Relaxed crystal structures

YCu2ScTe4 (P2/m), relaxed in HSEsol:
{"group": "P2/m", "cell": {"a": 6.823, "b": 4.232, "c": 7.366, "beta": 92.15}, "sites": [["Y", "1a", 0, 0, 0], ["Cu", "2m", 0.3791, 0, 0.3485], ["Sc", "1f", 0, 0.5, 0.5], ["Te", "2m", 0.2422, 0, 0.67], ["Te", "2n", 0.2575, 0.5, 0.1804]]}

Y7Cu16Sc8GaTe32 (Cm), relaxed in HSEsol:
{"group": "Cm", "cell": {"a": 13.701, "b": 16.902, "c": 14.711, "beta": 92.11}, "sites": [["Ga", "2a", 0.0982, 0, -0.001], ["Y", "2a", 0.4964, 0, -0.0011], ["Y", "2a", -0.0025, 0, 0.5051], ["Y", "2a", 0.5048, 0, 0.4968], ["Y", "4b", -0.0071, 0.2499, -0.0051], ["Y", "4b", 0.0009, 0.2494, 0.4992], ["Sc", "4b", -0.0103, 0.1181, 0.2549], ["Sc", "4b", 0.5043, 0.1256, 0.2495], ["Sc", "4b", -0.0132, 0.131, 0.7551], ["Sc", "4b", 0.5038, 0.1255, 0.7499], ["Cu", "2a", 0.196, 0, 0.1855], ["Cu", "2a", 0.6942, 0, 0.1699], ["Cu", "2a", 0.2035, 0, 0.6554], ["Cu", "2a", 0.6868, 0, 0.6743], ["Cu", "2a", 0.3097, 0, 0.33], ["Cu", "2a", 0.8175, 0, 0.3168], ["Cu", "2a", 0.3024, 0, 0.8199], ["Cu", "2a", 0.8085, 0, 0.8273], ["Cu", "4b", 0.1981, 0.2596, 0.177], ["Cu", "4b", 0.1896, 0.2509, 0.6769], ["Cu", "4b", 0.3107, 0.2505, 0.3286], ["Cu", "4b", 0.3138, 0.257, 0.8283], ["Te", "2a", 0.1197, 0, 0.3416], ["Te", "2a", 0.6264, 0, 0.3326], ["Te", "2a", 0.1145, 0, 0.825], ["Te", "2a", 0.6209, 0, 0.8362], ["Te", "2a", 0.3814, 0, 0.168], ["Te", "2a", 0.8824, 0, 0.1562], ["Te", "2a", 0.3868, 0, 0.6647], ["Te", "2a", 0.8756, 0, 0.6677], ["Te", "4b", 0.1203, 0.2442, 0.3314], ["Te", "4b", 0.1223, 0.2497, 0.8373], ["Te", "4b", 0.3824, 0.2504, 0.1672], ["Te", "4b", 0.3767, 0.2451, 0.6631], ["Te", "4b", 0.1254, 0.1255, 0.0975], ["Te", "4b", 0.6264, 0.1252, 0.0866], ["Te", "4b", 0.1226, 0.1253, 0.5978], ["Te", "4b", 0.6307, 0.126, 0.589], ["Te", "4b", 0.3748, 0.125, 0.4096], ["Te", "4b", 0.8665, 0.1239, 0.4143], ["Te", "4b", 0.3685, 0.1241, 0.9056], ["Te", "4b", 0.8748, 0.1211, 0.9144]]}

Y7Cu16Sc8AlTe32 (C2/m), relaxed in HSEsol:
{"group": "C2/m", "cell": {"a": 13.646, "b": 16.889, "c": 14.661, "beta": 91.89}, "sites": [["Y", "2a", 0, 0, 0], ["Y", "2b", 0, 0.5, 0], ["Y", "2c", 0, 0, 0.5], ["Y", "4g", 0, 0.2514, 0], ["Y", "4h", 0, 0.25, 0.5], ["Cu", "4i", 0.1888, 0, 0.1713], ["Cu", "4i", 0.1978, 0, 0.6699], ["Cu", "4i", 0.3042, 0, 0.3205], ["Cu", "4i", 0.3103, 0, 0.8209], ["Cu", "8j", 0.1872, 0.2549, 0.6696], ["Cu", "8j", 0.1895, 0.2495, 0.1739], ["Sc", "8j", 0, 0.126, 0.2501], ["Sc", "8j", 0.0001, 0.3756, 0.2513], ["Al", "2d", 0, 0.5, 0.5], ["Te", "4i", 0.1187, 0, 0.3332], ["Te", "4i", 0.1216, 0, 0.8318], ["Te", "4i", 0.3789, 0, 0.1639], ["Te", "4i", 0.3862, 0, 0.6566], ["Te", "8j", 0.1213, 0.2511, 0.8328], ["Te", "8j", 0.1216, 0.3837, 0.5849], ["Te", "8j", 0.1233, 0.2488, 0.3358], ["Te", "8j", 0.1287, 0.1256, 0.088], ["Te", "8j", 0.129, 0.1259, 0.5897], ["Te", "8j", 0.1294, 0.376, 0.0919]]}

Y7Cu16Sc8AsTe32 (Cm), relaxed in HSEsol:
{"group": "Cm", "cell": {"a": 13.64, "b": 16.869, "c": 14.7, "beta": 91.89}, "sites": [["As", "2a", 0.0206, 0, -0.0019], ["Y", "2a", 0.4987, 0, -0.0004], ["Y", "2a", -0.0004, 0, 0.5015], ["Y", "2a", 0.5014, 0, 0.499], ["Y", "4b", -0.0019, 0.25, -0.0016], ["Y", "4b", 0.0002, 0.2494, 0.4997], ["Sc", "4b", -0.0043, 0.1223, 0.2494], ["Sc", "4b", 0.502, 0.1254, 0.25], ["Sc", "4b", -0.0038, 0.1268, 0.753], ["Sc", "4b", 0.5018, 0.1258, 0.7502], ["Cu", "2a", 0.1948, 0, 0.1801], ["Cu", "2a", 0.6941, 0, 0.1714], ["Cu", "2a", 0.1944, 0, 0.6683], ["Cu", "2a", 0.6887, 0, 0.6734], ["Cu", "2a", 0.3103, 0, 0.3281], ["Cu", "2a", 0.815, 0, 0.3209], ["Cu", "2a", 0.3031, 0, 0.8266], ["Cu", "2a", 0.8073, 0, 0.8237], ["Cu", "4b", 0.191, 0.2528, 0.1745], ["Cu", "4b", 0.1892, 0.2508, 0.675], ["Cu", "4b", 0.3113, 0.25, 0.3269], ["Cu", "4b", 0.315, 0.2549, 0.8292], ["Te", "2a", 0.12, 0, 0.3367], ["Te", "2a", 0.6241, 0, 0.3333], ["Te", "2a", 0.1154, 0, 0.8369], ["Te", "2a", 0.6203, 0, 0.8349], ["Te", "2a", 0.3813, 0, 0.1669], ["Te", "2a", 0.883, 0, 0.1578], ["Te", "2a", 0.3813, 0, 0.6673], ["Te", "2a", 0.8783, 0, 0.6654], ["Te", "4b", 0.1209, 0.2469, 0.3331], ["Te", "4b", 0.124, 0.2511, 0.8366], ["Te", "4b", 0.378, 0.2482, 0.1648], ["Te", "4b", 0.3782, 0.2492, 0.6654], ["Te", "4b", 0.1241, 0.1195, 0.0872], ["Te", "4b", 0.6288, 0.1253, 0.0884], ["Te", "4b", 0.1278, 0.125, 0.5929], ["Te", "4b", 0.6298, 0.1253, 0.5886], ["Te", "4b", 0.3721, 0.1251, 0.411], ["Te", "4b", 0.8693, 0.1244, 0.4109], ["Te", "4b", 0.3703, 0.125, 0.9088], ["Te", "4b", 0.877, 0.119, 0.9147]]}

Y7Cu16Sc8GaTe32 (P1), relaxed in HSEsol:
{"group": "P1", "cell": {"a": 13.638, "b": 10.873, "c": 14.716, "alpha": 91.32, "beta": 92.28, "gamma": 51.2}, "sites": [["Ga", "1a", 0.9676, 0.2044, 0.9314], ["Y", "1a", 0.4955, 0.0094, 0.0008], ["Y", "1a", 0.0016, -0.0079, 0.4966], ["Y", "1a", 0.5035, 0, 0.4976], ["Y", "1a", 0.7334, 0.5216, 0.0101], ["Y", "1a", 0.2482, 0.5094, 0.0012], ["Y", "1a", 0.7497, 0.501, 0.4939], ["Y", "1a", 0.2481, 0.5036, 0.4986], ["Sc", "1a", 0.864, 0.2399, 0.2517], ["Sc", "1a", 0.3786, 0.2496, 0.251], ["Sc", "1a", 0.8721, 0.245, 0.7356], ["Sc", "1a", 0.3809, 0.2437, 0.7502], ["Sc", "1a", 0.6246, 0.7523, 0.2507], ["Sc", "1a", 0.1242, 0.7559, 0.2445], ["Sc", "1a", 0.622, 0.7481, 0.7506], ["Sc", "1a", 0.1196, 0.7318, 0.7544], ["Cu", "1a", 0.1974, -0.0098, 0.1765], ["Cu", "1a", 0.6931, 0.0073, 0.1747], ["Cu", "1a", 0.1863, 0.0121, 0.6736], ["Cu", "1a", 0.6859, 0.0015, 0.6733], ["Cu", "1a", 0.3086, 0.003, 0.3259], ["Cu", "1a", 0.8183, 0.0017, 0.3162], ["Cu", "1a", 0.3084, 0.0065, 0.8235], ["Cu", "1a", 0.8146, -0.0063, 0.824], ["Cu", "1a", 0.9393, 0.5112, 0.1668], ["Cu", "1a", 0.4231, 0.5163, 0.1705], ["Cu", "1a", 0.942, 0.4895, 0.6779], ["Cu", "1a", 0.4405, 0.498, 0.6737], ["Cu", "1a", 0.0599, 0.497, 0.3251], ["Cu", "1a", 0.5605, 0.4985, 0.33], ["Cu", "1a", 0.0576, 0.5112, 0.8266], ["Cu", "1a", 0.5704, 0.4953, 0.8258], ["Te", "1a", 0.1178, 0.0054, 0.3347], ["Te", "1a", 0.6271, -0.0034, 0.335], ["Te", "1a", 0.1347, 0.9764, 0.8329], ["Te", "1a", 0.6273, -0.0098, 0.8358], ["Te", "1a", 0.3795, 0.0016, 0.1655], ["Te", "1a", 0.8842, -0.0018, 0.1555], ["Te", "1a", 0.3833, -0.0048, 0.6632], ["Te", "1a", 0.88, -0.008, 0.6625], ["Te", "1a", 0.8731, 0.49, 0.327], ["Te", "1a", 0.3704, 0.5018, 0.3357], ["Te", "1a", 0.8812, 0.4824, 0.8418], ["Te", "1a", 0.3791, 0.4916, 0.8355], ["Te", "1a", 0.1328, 0.4987, 0.1661], ["Te", "1a", 0.6211, 0.5035, 0.168], ["Te", "1a", 0.1341, 0.4831, 0.6633], ["Te", "1a", 0.6284, 0.5, 0.6608], ["Te", "1a", 0.0026, 0.2518, 0.0979], ["Te", "1a", 0.5031, 0.2537, 0.0918], ["Te", "1a", 0.0025, 0.2495, 0.5846], ["Te", "1a", 0.5038, 0.2505, 0.5889], ["Te", "1a", 0.248, 0.2497, 0.4106], ["Te", "1a", 0.7424, 0.2466, 0.4141], ["Te", "1a", 0.2462, 0.2528, 0.9081], ["Te", "1a", 0.7557, 0.244, 0.9095], ["Te", "1a", 0.7497, 0.7602, 0.09], ["Te", "1a", 0.2416, 0.7607, 0.0868], ["Te", "1a", 0.7555, 0.7437, 0.5955], ["Te", "1a", 0.2471, 0.7528, 0.5992], ["Te", "1a", 0.9943, 0.7485, 0.4078], ["Te", "1a", 0.4951, 0.7523, 0.4095], ["Te", "1a", 0.9982, 0.7522, 0.9121], ["Te", "1a", 0.4925, 0.7538, 0.9088]]}

Y7Cu16Sc8GaTe32 (Cm), relaxed in r2SCAN:
{"group": "Cm", "cell": {"a": 13.813, "b": 17.058, "c": 14.902, "beta": 92.5}, "sites": [["Ga", "2a", 0.0992, 0, 0.0014], ["Y", "2a", 0.4964, 0, -0.0011], ["Y", "2a", -0.0006, 0, 0.5052], ["Y", "2a", 0.5041, 0, 0.4973], ["Y", "4b", -0.0073, 0.2492, -0.0057], ["Y", "4b", 0.0005, 0.2496, 0.4999], ["Sc", "4b", -0.0095, 0.1182, 0.2544], ["Sc", "4b", 0.5048, 0.126, 0.2497], ["Sc", "4b", -0.0127, 0.1307, 0.7547], ["Sc", "4b", 0.5032, 0.1252, 0.7499], ["Cu", "2a", 0.1965, 0, 0.1862], ["Cu", "2a", 0.6932, 0, 0.173], ["Cu", "2a", 0.2006, 0, 0.6626], ["Cu", "2a", 0.687, 0, 0.6766], ["Cu", "2a", 0.3105, 0, 0.3276], ["Cu", "2a", 0.8169, 0, 0.3158], ["Cu", "2a", 0.3026, 0, 0.8184], ["Cu", "2a", 0.8086, 0, 0.8238], ["Cu", "4b", 0.1992, 0.2632, 0.183], ["Cu", "4b", 0.1893, 0.251, 0.6788], ["Cu", "4b", 0.3122, 0.2506, 0.3271], ["Cu", "4b", 0.3135, 0.257, 0.8262], ["Te", "2a", 0.1208, 0, 0.3409], ["Te", "2a", 0.6264, 0, 0.3339], ["Te", "2a", 0.1159, 0, 0.8271], ["Te", "2a", 0.6215, 0, 0.8366], ["Te", "2a", 0.3813, 0, 0.1675], ["Te", "2a", 0.8807, 0, 0.1574], ["Te", "2a", 0.3846, 0, 0.6639], ["Te", "2a", 0.8753, 0, 0.6661], ["Te", "4b", 0.1214, 0.2447, 0.3337], ["Te", "4b", 0.1225, 0.25, 0.8374], ["Te", "4b", 0.3814, 0.2503, 0.1662], ["Te", "4b", 0.376, 0.2457, 0.663], ["Te", "4b", 0.1275, 0.1263, 0.0984], ["Te", "4b", 0.6269, 0.1252, 0.0884], ["Te", "4b", 0.1246, 0.1254, 0.5981], ["Te", "4b", 0.6306, 0.1257, 0.5912], ["Te", "4b", 0.3741, 0.125, 0.4081], ["Te", "4b", 0.8677, 0.1239, 0.4122], ["Te", "4b", 0.3684, 0.1241, 0.9044], ["Te", "4b", 0.8734, 0.1214, 0.9115]]}

Y7Cu16Sc8BTe32 (Cm), relaxed in HSEsol:
{"group": "Cm", "cell": {"a": 13.568, "b": 16.855, "c": 14.788, "beta": 91.51}, "sites": [["B", "2a", 0.0491, 0, 0.1182], ["Y", "2a", 0.4941, 0, -0.0085], ["Y", "2a", 0.0016, 0, 0.5077], ["Y", "2a", 0.505, 0, 0.5001], ["Y", "4b", -0.0131, 0.2498, -0.0082], ["Y", "4b", 0.0019, 0.2486, 0.504], ["Sc", "4b", -0.0007, 0.1238, 0.2546], ["Sc", "4b", 0.5032, 0.1285, 0.2504], ["Sc", "4b", 0, 0.1231, 0.755], ["Sc", "4b", 0.4992, 0.1249, 0.747], ["Cu", "2a", 0.1946, 0, 0.1857], ["Cu", "2a", 0.6195, 0, 0.1659], ["Cu", "2a", 0.1831, 0, 0.6806], ["Cu", "2a", 0.6876, 0, 0.6711], ["Cu", "2a", 0.3135, 0, 0.3287], ["Cu", "2a", 0.8271, 0, 0.3157], ["Cu", "2a", 0.3015, 0, 0.8209], ["Cu", "2a", 0.8087, 0, 0.8258], ["Cu", "4b", 0.1847, 0.2454, 0.1724], ["Cu", "4b", 0.1895, 0.2493, 0.6766], ["Cu", "4b", 0.3132, 0.2495, 0.3283], ["Cu", "4b", 0.3117, 0.2576, 0.8294], ["Te", "2a", 0.1228, 0, 0.3422], ["Te", "2a", 0.6338, 0, 0.3335], ["Te", "2a", 0.1146, 0, 0.8395], ["Te", "2a", 0.6193, 0, 0.8311], ["Te", "2a", 0.3834, 0, 0.1674], ["Te", "2a", 0.8917, 0, 0.15], ["Te", "2a", 0.3783, 0, 0.6623], ["Te", "2a", 0.8772, 0, 0.6665], ["Te", "4b", 0.1225, 0.2464, 0.3332], ["Te", "4b", 0.1206, 0.2512, 0.8361], ["Te", "4b", 0.3773, 0.249, 0.1664], ["Te", "4b", 0.3789, 0.2506, 0.6654], ["Te", "4b", 0.1239, 0.1114, 0.0794], ["Te", "4b", 0.6294, 0.1291, 0.082], ["Te", "4b", 0.132, 0.125, 0.5895], ["Te", "4b", 0.6325, 0.1265, 0.5876], ["Te", "4b", 0.3765, 0.1248, 0.4103], ["Te", "4b", 0.872, 0.1237, 0.4098], ["Te", "4b", 0.3655, 0.1244, 0.9043], ["Te", "4b", 0.875, 0.1207, 0.9117]]}

YCu2ScTe4 (P2/m), no spin, relaxed in HSEsol:
{"group": "P2/m", "cell": {"a": 6.821, "b": 4.237, "c": 7.365, "beta": 92.3}, "sites": [["Y", "1a", 0, 0, 0], ["Cu", "2m", 0.3794, 0, 0.3486], ["Sc", "1f", 0, 0.5, 0.5], ["Te", "2m", 0.2421, 0, 0.6702], ["Te", "2n", 0.2571, 0.5, 0.1811]]}
